Relaxed structures: amorphous SiO2/HfO2 with an oxide layer of 75% Mo and 25% Lu

Each slab has the added oxide between SiO2 below and HfO2 above. Learned potentials melted, quenched and relaxed it. DFT then relaxed only its middle, for up to 12 steps.

A slab (Hf24Lu2Mo6O117Si24), relaxed in r2SCAN:
173
Lattice="10.5 0 0 0 10.5 0 0 0 30" pbc="T T F"
O 3.003 5.303 5.04
O 2.218 7.992 5.074
O 0.328 6.162 5.273
O 0.389 10.054 5.31
O 3.007 0.001 5.603
O 3.948 2.685 5.594
Si 1.937 6.441 5.578
O 8.006 0.011 5.731
O 5.602 4.932 5.82
O 9.13 8.247 5.799
Si 1.809 9.397 5.835
Si 4.059 4.326 5.886
O 8.254 5.712 6.038
Si 9.46 9.825 6.094
Si 9.542 6.713 6.151
Si 3.913 1.186 6.313
O 5.473 0.71 6.468
Si 6.841 5.403 6.817
Si 6.946 0.243 6.974
O 2.064 6.485 7.203
O 3.537 4.511 7.367
O 1.465 8.93 7.398
O 6.519 6.773 7.641
O 9.767 10.467 7.584
O 10.076 6.903 7.678
O 3.166 1.264 7.758
O 6.835 9.361 7.845
O 7.665 1.368 7.926
O 7.048 4.171 7.873
Si 1.074 7.456 8.039
Si 9.141 1.09 8.6
O 0.925 4.55 8.668
Si 2.547 4.493 8.658
Si 6.793 7.977 8.7
O 10.055 2.446 8.836
O 5.165 2.766 8.778
Si 3.789 1.973 9.071
Si 6.159 3.98 9.227
O 2.707 3.082 9.442
O 5.402 7.939 9.537
O 1.448 7.572 9.613
Si 10.464 3.717 9.708
O 5.571 5.442 9.664
O 3.036 5.597 9.702
O 7.996 7.78 9.782
O 8.855 0.449 10.051
O 3.926 0.971 10.336
O 9.394 4.687 10.337
O 6.688 3.496 10.701
Si 2.333 6.674 10.672
Si 5.267 6.737 10.663
O 0.62 3.119 11.181
O 3.772 7.228 11.348
Si 7.965 7.77 11.433
Si 8.86 0.232 11.637
Si 3.852 1.607 11.829
O 4.24 3.181 11.779
O 1.396 6.159 11.837
O 6.337 7.599 11.774
Si 5.701 3.892 11.953
O 8.54 9.196 11.965
O 5.392 5.46 12.13
O 10.316 0.72 12.175
Lu 10.154 5.164 12.248
O 8.756 6.654 12.223
Si 0.821 1.981 12.341
O 7.705 1.076 12.4
O 2.352 1.438 12.405
O 5.02 0.923 12.736
O 6.402 3.162 13.234
Si 6.431 1.535 13.252
Lu 4.886 7.1 13.477
O 0.451 2.758 13.738
O 3.404 5.818 14.438
O 4.915 9.23 14.405
O 10.313 5.534 14.546
O 6.611 1.062 14.816
O 6.158 6.597 15.007
O 1.758 0.837 15.349
O 0.929 8.094 15.309
O 9.373 1.521 15.437
Mo 0.774 2.154 15.638
O 4.696 3.54 15.557
Mo 10.229 6.877 15.633
O 8.562 7.604 15.613
O 1.868 3.701 15.833
Mo 3.457 4.658 15.774
Mo 7.737 1.622 16.187
Si 7.082 7.061 16.203
Mo 4.878 9.274 16.152
O 3.509 8.186 16.443
O 7.475 3.199 16.661
O 6.416 8.494 16.774
O 4.494 0.268 16.952
O 3.698 5.552 17.292
O 0.367 6.451 17.257
O 0.42 2.025 17.368
O 7.417 6.042 17.356
O 7.449 0.519 17.528
Hf 1.747 8.31 17.471
O 0.509 9.744 17.647
O 2.848 9.367 18.816
Hf 0.238 0.623 19.091
O 5.631 4.502 19.132
O 9.191 4.542 19.134
O 2.005 7.072 19.106
O 2.209 1.487 19.243
O 8.916 1.742 19.209
O 2.078 4.498 19.179
O 5.569 6.997 19.212
O 5.87 9.784 19.223
O 8.889 9.867 19.23
O 5.796 1.681 19.257
O 9.191 7.054 19.274
Hf 4.016 0.456 19.441
Hf 3.939 5.615 19.406
Hf 7.397 5.723 19.352
Hf 0.357 5.675 19.528
Mo 7.38 0.4 19.669
O 0.543 9.523 20.486
Hf 2.122 3.046 20.645
Hf 5.635 3.158 20.669
Hf 9.165 3.171 20.672
Hf 5.648 8.302 20.691
Hf 2.257 8.416 20.678
Hf 9.243 8.386 20.681
O 3.877 4.228 20.91
O 7.399 4.211 20.901
O 0.342 1.742 21.024
O 0.391 4.266 21.008
O 3.966 9.583 20.983
O 7.402 1.623 21.132
O 3.94 1.735 21.1
O 3.847 6.978 21.079
O 7.384 7.024 21.087
O 7.399 9.602 21.059
O 0.443 7.017 21.15
O 2.152 2.865 22.804
O 5.649 2.866 22.8
O 9.15 2.868 22.801
O 2.152 8.113 22.788
O 5.655 8.117 22.787
O 9.159 8.114 22.785
O 2.153 0.338 22.992
O 5.652 0.34 22.995
O 9.155 0.34 22.989
O 2.155 5.584 22.987
O 5.654 5.587 22.98
O 9.154 5.586 22.985
Hf 0.404 1.454 23.283
Hf 3.903 1.455 23.288
Hf 7.404 1.455 23.284
Hf 0.405 6.701 23.267
Hf 3.904 6.702 23.266
Hf 7.404 6.704 23.265
Hf 2.154 4.119 24.386
Hf 5.653 4.122 24.381
Hf 9.152 4.12 24.383
Hf 2.153 9.362 24.375
Hf 5.654 9.364 24.377
Hf 9.155 9.363 24.373
O 0.403 8.065 24.743
O 3.907 8.07 24.739
O 7.406 8.071 24.739
O 0.404 0.007 24.805
O 3.9 0.011 24.81
O 7.407 0.011 24.805
O 0.399 2.82 24.758
O 3.905 2.824 24.761
O 7.401 2.825 24.757
O 0.404 5.263 24.801
O 3.905 5.268 24.801
O 7.401 5.269 24.799

A slab (Hf24Lu2Mo6O117Si24), relaxed in r2SCAN:
173
Lattice="10.5 0 0 0 10.5 0 0 0 30" pbc="T T F"
O 2.867 2.865 5.14
O 5.545 3.432 5.106
O 0.218 3.483 5.102
O 0.972 0.906 5.238
O 7.656 1.917 5.175
O 0.403 8.743 5.295
O 8.999 10.304 5.295
O 10.279 6.094 5.412
O 8.203 4.44 5.511
Si 1.363 2.436 5.629
Si 7.058 3.302 5.723
O 2.228 7.192 5.825
Si 0.024 10.211 5.816
Si 9.795 4.607 5.862
Si 7.805 0.562 6.04
Si 4.264 2.882 5.986
Si 0.621 7.326 6.035
O 6.435 10.212 6.036
O 4.045 9.175 6.285
O 4.459 1.349 6.515
Si 3.308 7.849 6.833
Si 5.028 10.358 6.818
O 4.31 6.599 7.123
O 4.238 3.925 7.243
O 1.403 2.57 7.25
O 6.815 3.069 7.294
O 10.083 4.404 7.474
O 0.079 10.281 7.454
O 8.265 0.832 7.585
O 0.199 7.421 7.62
O 2.075 5.135 7.655
Si 3.682 5.298 7.877
Si 1.043 3.939 8.05
O 2.537 8.238 8.222
O 5.268 10.115 8.397
Si 9.358 0.05 8.506
O 8.683 9.066 8.811
Si 6.587 3.255 8.85
Si 1.114 7.875 8.915
O 6.608 4.847 9.201
O 5.203 2.531 9.308
O 3.888 5.61 9.461
O 1.2 3.542 9.608
O 7.767 2.594 9.763
O 9.816 0.629 9.926
O 4.666 8.169 9.934
Si 5.271 9.659 9.932
O 1.076 6.615 9.96
O 0.873 9.119 9.97
O 7.822 6.926 10.246
Si 8.047 8.527 10.213
O 6.769 9.468 10.503
Si 6.976 5.589 10.605
Si 4.341 6.731 10.571
O 4.536 0.354 10.754
Si 4.747 1.977 10.77
Si 10.331 9.918 10.935
O 3.317 2.681 11.124
Si 1.843 3.38 11.098
O 5.612 6.082 11.325
O 9.149 8.886 11.342
Si 7.585 2.835 11.367
Si 1.669 6.4 11.459
O 7.696 4.477 11.566
O 3.137 7.048 11.598
O 6.058 2.317 11.715
O 1.868 4.844 11.771
O 0.804 2.612 12.034
O 8.709 2.07 12.221
O 0.205 0.162 12.307
O 0.71 7.111 12.582
Si 10.221 1.683 12.755
O 5.69 8.509 13.021
O 5.486 3.13 14.184
O 8.054 9.391 14.274
O 10.166 1.765 14.353
Mo 0.55 7.249 14.44
Mo 6.357 8.938 14.507
O 2.504 2.023 14.806
O 9.803 6.079 14.948
O 2.037 6.784 15.136
O 0.158 8.875 15.062
O 5.503 10.292 15.215
O 7.754 4.503 15.332
Lu 9.41 0.086 15.531
O 7.495 1.515 15.514
Mo 6.559 3.026 15.451
O 6.131 7.58 15.878
O 0.46 3.975 16.01
Mo 1.516 2.335 16.137
Mo 9.263 4.621 16.407
O 0.665 0.874 16.689
O 5.607 2.764 16.924
Lu 6.184 0.657 17.358
O 2.654 2.727 17.444
O 8.807 3.262 17.428
O 8.14 10.036 17.386
O 9.061 5.98 17.461
O 4.877 9.368 17.509
O 4.138 6.51 17.602
Mo 5.432 7.674 17.598
O 6.867 7.39 18.672
O 4.66 0.995 19.217
O 7.282 1.247 19.18
O 2.079 4.619 19.302
O 2.072 8.095 19.318
O 2.147 0.956 19.389
O 9.836 1.138 19.361
O 4.539 4.525 19.449
O 7.341 4.535 19.354
O 9.554 8.094 19.388
Hf 8.664 9.982 19.362
Hf 3.23 2.837 19.512
O 9.841 4.553 19.48
O 4.567 8.039 19.526
Hf 8.588 6.203 19.606
Hf 8.556 2.869 19.695
Hf 3.247 6.261 19.691
Hf 3.229 9.787 19.768
O 7.059 9.659 20.589
Hf 5.915 1.086 20.815
Hf 0.614 8.081 20.835
Hf 0.714 1.052 20.88
Hf 5.941 4.522 20.854
Hf 0.747 4.571 20.894
O 1.85 2.818 21.033
Hf 5.957 7.998 20.956
O 1.811 6.349 21.138
O 7.122 6.37 21.066
O 7.098 2.78 21.152
O 1.84 9.769 21.218
O 4.555 2.711 21.253
O 9.821 2.792 21.341
O 4.55 6.279 21.339
O 9.802 6.334 21.302
O 4.58 9.854 21.341
O 9.819 9.853 21.268
O 0.452 1.057 22.989
O 5.701 1.056 22.987
O 0.453 4.558 22.99
O 5.703 4.558 22.989
O 0.453 8.057 22.988
O 5.703 8.056 22.989
O 3.174 1.055 23.183
O 8.425 1.054 23.182
O 3.174 4.553 23.184
O 8.425 4.554 23.184
O 3.175 8.052 23.184
O 8.424 8.054 23.184
Hf 4.288 2.804 23.472
Hf 9.54 2.803 23.472
Hf 4.289 6.304 23.473
Hf 9.539 6.305 23.472
Hf 4.287 9.804 23.471
Hf 9.538 9.804 23.471
Hf 1.702 1.053 24.572
Hf 6.951 1.052 24.572
Hf 1.702 4.552 24.575
Hf 6.953 4.552 24.574
Hf 1.703 8.051 24.574
Hf 6.952 8.052 24.572
O 0.406 2.806 24.946
O 5.657 2.806 24.944
O 0.406 6.308 24.948
O 5.656 6.307 24.948
O 0.407 9.806 24.945
O 5.656 9.808 24.945
O 2.848 2.803 24.998
O 8.098 2.802 24.997
O 2.847 6.3 24.997
O 8.097 6.302 24.996
O 2.848 9.802 24.994
O 8.098 9.802 24.995

A slab (Hf24Lu2Mo6O117Si24), relaxed in r2SCAN:
173
Lattice="10.5 0 0 0 10.5 0 0 0 30" pbc="T T F"
O 1.528 5.65 5.103
O 10.086 7.745 5.202
O 4.692 8.739 5.243
O 2.357 2.89 5.304
O 7.409 8.107 5.29
O 2.846 0.21 5.351
O 0.362 1.265 5.378
O 3.949 4.829 5.727
O 2.122 8.178 5.722
Si 0.961 7.053 5.784
O 8.904 10.155 5.771
Si 1.901 1.433 5.866
Si 2.369 4.428 5.857
Si 8.849 8.543 5.923
Si 3.306 9.261 5.95
O 8.444 2.309 6.003
O 6.804 4.389 6.016
Si 5.981 8.136 6.054
Si 9.491 1.085 6.223
Si 5.364 5.053 6.497
O 5.612 6.641 6.537
Si 8.04 3.655 6.827
O 9.398 4.539 7.078
O 1.598 4.3 7.313
O 0.579 6.617 7.301
O 6.166 9.104 7.361
O 1.927 1.31 7.499
O 8.875 8.168 7.497
O 3.611 9.394 7.549
O 9.86 1.13 7.81
Si 0.256 5.11 7.816
O 5.057 4.369 7.928
O 7.438 3.297 8.304
Si 4.966 9.235 8.44
Si 0.757 1.27 8.615
Si 5.957 3.528 8.983
Si 8.899 8.27 9.105
O 4.87 7.811 9.245
O 5.52 2.029 9.305
O 0.636 2.677 9.421
O 0.402 5.17 9.411
O 8.301 9.734 9.503
O 4.934 10.219 9.653
O 10.381 8.106 9.761
O 0.986 0.286 9.864
O 7.97 7.155 9.876
Si 1.179 3.96 10.189
O 2.477 8.233 10.221
O 2.794 3.928 10.289
O 5.585 4.276 10.388
Si 5.405 0.965 10.51
Si 3.956 7.699 10.575
O 3.825 6.154 10.944
Si 1.03 8.13 10.91
Si 4.114 4.603 11.021
Si 8.143 10.18 11.059
O 6.817 0.593 11.236
Si 0.515 0.39 11.45
O 9.396 0.594 11.51
Si 7.913 7.186 11.526
O 4.264 1.325 11.573
O 0.499 4.181 11.675
O 1.021 6.79 11.843
O 4.562 8.428 11.903
O 8.143 8.777 11.906
O 0.833 9.378 11.923
O 9.026 6.123 12.042
O 6.516 6.748 12.2
O 1.164 1.565 12.366
Si 0.022 5.655 12.398
O 4.105 4.143 12.573
Si 5.412 7.625 13.051
Hf 4.037 2.043 13.367
O 6.027 2.429 13.4
O 8.967 2.888 13.375
Hf 0.535 3.032 13.671
O 4.353 6.534 13.736
O 0.282 5.091 13.877
O 2.521 3.337 14.183
O 6.042 8.521 14.181
Mo 7.559 2.3 14.304
Mo 3.61 5.01 14.449
O 8.817 7.557 14.638
O 1.068 9.717 14.623
O 4.049 0.691 14.72
O 7.772 0.625 14.781
O 0.257 1.806 15.243
O 4.875 4.311 15.279
Lu 7.44 9.117 15.596
O 7.355 3.306 15.693
O 2.599 5.735 15.708
Mo 0.669 0.157 15.951
Mo 9.316 6.753 16.137
O 9.097 5.078 16.176
O 9.722 9.843 16.648
Hf 4.352 0.323 16.684
O 5.473 1.942 16.773
O 0.435 7.238 16.774
O 2.218 0.303 16.885
O 5.787 9.443 16.98
O 8.153 7.638 17.216
O 2.659 3.11 17.323
O 8.472 1.859 17.479
O 3.109 8.31 17.47
Hf 2.211 6.597 17.595
Mo 7 2.634 17.733
O 7.324 4.23 18.598
O 1.09 5.032 18.645
O 3.642 5.471 18.587
O 4.218 0.003 18.81
Mo 2.532 3.661 18.919
Lu 9.513 8.798 18.868
O 6.394 1.585 19.044
O 0.697 10.175 18.968
Hf 5.819 8.902 19.086
O 7.647 9.739 19.066
Hf 2.528 9.262 19.218
O 1.37 7.54 19.402
O 6.318 7.007 19.573
O 1.413 2.533 19.746
O 4.015 2.987 19.714
O 9.258 6.897 19.801
O 4.022 8.027 20.042
Hf 7.695 5.54 20.195
O 9.267 1.934 20.259
Hf 0.505 5.898 20.405
Hf 4.366 6.078 20.417
Hf 7.706 0.809 20.534
Hf 0.426 0.915 20.521
Hf 4.604 1.234 20.594
O 9.457 4.702 20.942
O 2.484 5.067 20.893
O 5.86 9.975 20.87
O 2.486 10.423 20.915
O 5.922 4.905 20.969
O 9.458 9.941 20.953
O 6.162 2.035 21.296
O 0.711 0.736 22.586
O 4.212 0.734 22.588
O 7.714 0.737 22.587
O 0.714 5.984 22.586
O 4.213 5.985 22.583
O 7.712 5.987 22.585
O 0.717 3.458 22.782
O 4.215 3.458 22.783
O 7.714 3.46 22.781
O 0.719 8.709 22.784
O 4.215 8.708 22.783
O 7.715 8.71 22.782
Hf 2.465 4.573 23.07
Hf 5.965 4.573 23.069
Hf 9.465 4.573 23.068
Hf 2.467 9.823 23.073
Hf 5.965 9.824 23.072
Hf 9.467 9.823 23.07
Hf 0.715 1.986 24.171
Hf 4.215 1.988 24.172
Hf 7.715 1.988 24.171
Hf 0.716 7.237 24.17
Hf 4.215 7.235 24.17
Hf 7.714 7.237 24.17
O 2.463 0.695 24.543
O 5.965 0.695 24.543
O 9.465 0.691 24.543
O 2.467 5.944 24.54
O 5.963 5.944 24.54
O 9.464 5.941 24.54
O 2.465 3.136 24.6
O 5.966 3.135 24.597
O 9.465 3.132 24.593
O 2.466 8.385 24.602
O 5.965 8.384 24.598
O 9.466 8.381 24.593

A slab (Hf24Lu2Mo6O117Si24), relaxed in r2SCAN:
173
Lattice="10.5 0 0 0 10.5 0 0 0 30" pbc="T T F"
O 2.196 9.582 5.074
O 3.457 1.497 5.213
O 4.907 9.695 5.232
O 2.229 6.995 5.359
O 3.56 4.339 5.456
O 10.252 8.343 5.589
Si 3.481 10.419 5.644
Si 1.383 8.343 5.793
O 7.583 8.795 5.844
Si 3.714 2.834 6.143
Si 2.72 5.62 6.123
Si 6.082 9.27 6.309
O 9.355 0.16 6.429
O 10.402 2.577 6.354
O 1.267 4.969 6.444
Si 9.071 9.065 6.5
O 5.261 2.635 6.663
O 6.335 0.138 7.124
Si 0.986 3.529 7.118
Si 9.438 1.567 7.21
O 2.467 2.821 7.24
O 5.471 8.047 7.173
O 3.37 10.364 7.285
O 7.912 2.169 7.363
O 3.667 6.087 7.369
O 1.453 8.596 7.399
Si 6.341 1.71 7.48
O 9.073 8.654 8.089
Si 4.519 7.212 8.182
Si 2.511 9.425 8.303
O 0.241 3.894 8.491
O 10.253 1.353 8.604
O 9.43 6.233 8.829
O 3.45 8.221 8.893
O 6.043 1.776 9.078
O 5.114 6.248 9.311
Si 8.803 7.71 9.348
O 1.647 10.131 9.43
Si 10.109 4.909 9.568
Si 0.916 1.061 9.684
O 7.276 7.368 9.744
O 2.221 2.035 9.845
O 8.946 4.095 10.343
Si 6.142 6.51 10.494
O 9.156 8.741 10.586
Si 6.171 1.467 10.663
O 0.764 5.229 10.683
O 6.997 0.055 10.964
O 0.098 1.082 11.05
O 6.68 5.145 11.121
O 4.623 1.664 11.184
Si 3.036 2.064 11.273
O 7.068 2.583 11.431
Si 7.777 4.018 11.443
Si 8.219 9.627 11.636
O 5.383 7.3 11.702
O 2.713 3.597 11.776
Si 1.538 4.692 12.005
O 2.356 0.972 12.253
O 7.503 8.494 12.569
Mo 0.629 0.216 12.698
O 2.262 5.994 12.701
O 9.181 10.415 12.656
O 1.114 9.108 12.788
O 8.35 4.327 12.935
Si 6.123 7.85 13.02
O 0.462 4.086 13.09
Si 9.581 4.031 13.941
O 5.236 8.905 13.856
O 4.204 4.829 14.029
Si 2.968 5.918 14.142
O 6.428 6.583 14.059
O 0.592 0.985 14.272
O 9.424 8.063 14.56
O 6.321 0.634 14.699
O 9.289 2.667 14.753
O 3.893 2.258 14.881
O 3.926 6.961 14.984
O 9.63 5.129 15.214
O 1.732 5.71 15.201
Si 5.723 9.749 15.152
Mo 5.375 5.68 15.308
Lu 7.378 2.131 15.566
O 6.773 4.299 15.65
O 7.008 8.925 15.86
Mo 8.777 8.447 16.047
O 1.71 10.114 15.977
Lu 0.189 1.381 16.317
O 1.402 3.342 16.277
O 4.555 9.797 16.303
Mo 3.955 2.711 16.492
O 4.156 4.512 16.492
Mo 0.669 4.904 16.484
O 9.689 9.784 16.668
O 5.889 6.532 16.797
O 5.625 2.14 17.038
O 8.687 1.656 17.15
O 9.022 6.935 17.138
O 2.468 7.853 17.069
Mo 2.848 9.533 17.095
Hf 7.933 5.037 17.171
O 2.844 1.524 17.321
O 9.694 4.301 17.614
O 1.365 5.669 17.895
O 0.539 1.965 18.615
O 7.377 3.561 18.661
O 2.083 10.051 18.714
O 7.4 5.997 18.843
O 3.924 3.297 18.879
O 4.146 5.981 18.898
O 4.102 8.487 18.97
O 7.534 8.497 19.043
Hf 9.087 2.064 19.133
Hf 5.723 2.281 19.158
Hf 2.397 7.055 19.195
O 0.475 8.005 19.151
Hf 5.713 7.187 19.295
Hf 9.151 7.224 19.382
Hf 2.401 1.863 19.453
O 4.37 0.859 19.611
O 7.174 0.973 19.591
O 9.511 0.29 20.067
Hf 3.886 4.644 20.533
Hf 0.625 9.632 20.493
Hf 7.656 9.805 20.54
Hf 7.553 4.65 20.595
O 2.299 5.782 20.623
Hf 3.84 9.728 20.569
O 9.129 5.835 20.682
O 8.898 3.089 20.849
O 5.783 5.892 20.816
O 2.106 0.474 20.933
O 5.774 3.252 20.919
O 2.31 8.382 20.941
O 5.757 8.762 20.912
O 2.498 3.125 20.973
O 9.255 8.517 21.007
O 0.506 9.63 22.638
O 4.002 9.629 22.637
O 7.504 9.629 22.639
O 0.506 4.382 22.655
O 4.005 4.38 22.657
O 7.507 4.382 22.656
O 0.507 1.859 22.846
O 4.01 1.856 22.846
O 7.509 1.858 22.847
O 0.506 7.103 22.838
O 4.007 7.104 22.84
O 7.506 7.103 22.839
Hf 2.259 2.972 23.142
Hf 5.758 2.972 23.143
Hf 9.257 2.974 23.142
Hf 2.257 8.221 23.122
Hf 5.757 8.22 23.122
Hf 9.257 8.219 23.122
Hf 0.508 0.384 24.225
Hf 4.008 0.382 24.225
Hf 7.509 0.384 24.226
Hf 0.506 5.64 24.235
Hf 4.006 5.641 24.236
Hf 7.506 5.64 24.236
O 2.255 4.348 24.611
O 5.756 4.348 24.61
O 9.255 4.348 24.611
O 2.258 9.595 24.59
O 5.755 9.595 24.589
O 9.26 9.593 24.59
O 2.258 1.534 24.662
O 5.76 1.533 24.664
O 9.258 1.532 24.664
O 2.256 6.79 24.655
O 5.756 6.79 24.657
O 9.256 6.789 24.657

A slab (Hf24Lu2Mo6O117Si24), relaxed in r2SCAN:
173
Lattice="10.5 0 0 0 10.5 0 0 0 30" pbc="T T F"
O 2.8 1.732 5.055
O 3.78 4.45 5.149
O 2.109 9.531 5.288
O 5.702 6.305 5.404
O 2.849 6.98 5.481
Si 3.501 2.99 5.838
Si 4.111 5.93 5.799
O 8.087 7.658 5.874
Si 2.239 0.499 5.986
Si 1.842 8.138 6.13
O 0.204 7.961 6.186
O 4.866 2.257 6.328
O 8.111 5.045 6.276
Si 7.133 6.383 6.276
O 0.777 1.049 6.413
O 9.102 10.183 6.391
Si 9.228 8.556 6.643
O 8.94 2.442 6.701
Si 9.775 1.052 7
O 2.535 3.349 7.102
O 3.264 0.193 7.267
Si 8.142 3.76 7.302
O 4.159 5.885 7.423
O 6.579 3.515 7.579
O 2.259 8.384 7.698
Si 5.511 2.351 7.802
O 6.653 6.576 7.818
O 4.837 8.443 7.832
O 8.918 8.432 8.234
Si 3.508 9.333 8.161
Si 5.133 6.892 8.267
O 6.283 1.079 8.448
O 9.939 0.973 8.62
Si 2.794 3.078 8.672
O 8.663 4.085 8.812
O 4.367 2.756 8.871
O 1.971 1.751 9.122
O 2.244 4.374 9.44
Si 0.484 1.512 9.716
O 3.487 9.646 9.748
Si 8.474 8.666 9.768
O 5.074 6.778 9.878
Si 6.687 0.86 10.031
O 7.659 10.053 10.02
O 7.628 7.355 10.212
O 0.111 2.975 10.304
Si 7.938 3.855 10.277
O 6.603 4.799 10.323
O 7.464 2.272 10.471
Si 1.309 4 10.695
Si 6.443 6.368 10.657
O 9.762 8.645 10.751
O 5.373 0.498 10.944
O 0.48 0.528 10.96
Si 4.061 10.018 11.252
O 0.697 5.269 11.36
O 8.784 4.565 11.471
O 2.35 3.219 11.714
O 2.817 0.261 12.078
O 3.913 5.473 12.176
O 4.423 8.763 12.184
O 6.415 6.637 12.294
Si 9.917 8.396 12.344
Si 1.222 0.324 12.373
Si 9.905 5.337 12.405
O 10.368 6.905 12.7
O 4.923 2.883 12.762
Mo 3.608 3.912 12.909
O 0.5 9.462 12.944
O 8.392 8.426 12.997
O 0.837 1.549 13.403
Si 7.569 7.088 13.421
O 10.356 4.176 13.541
Lu 4.516 7.176 13.515
O 8.522 5.796 13.699
Si 0.839 2.981 14.151
O 2.355 3.54 14.328
O 2.526 6.612 14.38
O 4.666 4.909 14.51
O 6.574 7.35 14.658
O 7.231 3.847 15.462
Hf 9.087 4.753 15.543
O 0.081 3.011 15.579
O 0.098 6.186 15.612
O 4.395 7.781 15.754
Mo 5.537 4.268 15.946
Mo 1.765 6.565 15.956
O 3.627 10.447 16.237
O 9.371 0.766 16.563
O 4.75 2.928 16.551
O 8.268 6.25 16.715
Hf 6.716 7.569 16.762
O 1.934 8.188 16.774
O 7.922 9.122 16.791
Mo 3.739 8.945 16.97
O 2.353 5.348 17.064
O 5.58 5.593 17.18
O 6.486 0.989 17.326
O 9.369 4.173 17.44
Hf 10.319 2.37 17.537
Mo 8.019 0.278 17.672
O 5.422 8.918 17.753
O 1.353 0.914 17.927
O 8.748 1.833 18.708
Hf 8.748 5.718 18.76
O 7.042 7.074 18.787
O 3.321 9.334 18.887
O 0.847 3.442 18.957
O 0.271 6.25 19.027
O 3.729 6.676 19.079
Lu 5.272 0.184 19.239
O 3.907 4.165 19.191
O 7.236 4.419 19.177
O 0.534 9.177 19.172
O 7.474 9.929 19.272
Mo 1.723 0.047 19.442
Hf 2.082 5.326 19.379
Hf 5.494 5.553 19.482
O 3.378 1.179 19.808
O 5.811 1.897 20.307
O 8.841 6.918 20.479
O 0.918 1.074 20.585
Hf 7.349 8.331 20.636
Hf 3.996 2.89 20.684
Hf 7.5 2.929 20.658
Hf 0.145 7.861 20.682
Hf 3.714 8.003 20.683
Hf 0.084 2.93 20.797
O 1.989 6.806 20.875
O 5.562 6.973 20.89
O 9.147 4.346 20.98
O 5.438 9.47 20.998
O 2.084 4.034 21.108
O 2.18 9.411 21.148
O 8.994 1.81 21.189
O 5.571 4.262 21.17
O 9.114 9.242 21.224
O 0.319 3.048 22.795
O 3.82 3.047 22.791
O 7.32 3.046 22.793
O 0.318 8.297 22.791
O 3.82 8.296 22.792
O 7.319 8.296 22.793
O 0.319 0.324 22.989
O 3.82 0.323 22.988
O 7.32 0.324 22.989
O 0.321 5.575 22.985
O 3.82 5.574 22.989
O 7.321 5.573 22.989
Hf 2.069 4.461 23.277
Hf 5.57 4.461 23.277
Hf 9.07 4.461 23.276
Hf 2.069 9.711 23.274
Hf 5.57 9.71 23.276
Hf 9.069 9.712 23.276
Hf 0.32 1.797 24.377
Hf 3.82 1.797 24.375
Hf 7.32 1.798 24.377
Hf 0.32 7.046 24.375
Hf 3.82 7.047 24.376
Hf 7.321 7.046 24.376
O 2.073 3.091 24.749
O 5.566 3.092 24.75
O 2.068 8.341 24.747
O 5.569 8.341 24.75
O 9.068 8.341 24.749
O 2.069 0.65 24.799
O 5.57 0.651 24.801
O 9.07 0.652 24.802
O 9.066 3.093 24.751
O 2.069 5.901 24.801
O 5.571 5.901 24.801
O 9.072 5.9 24.802
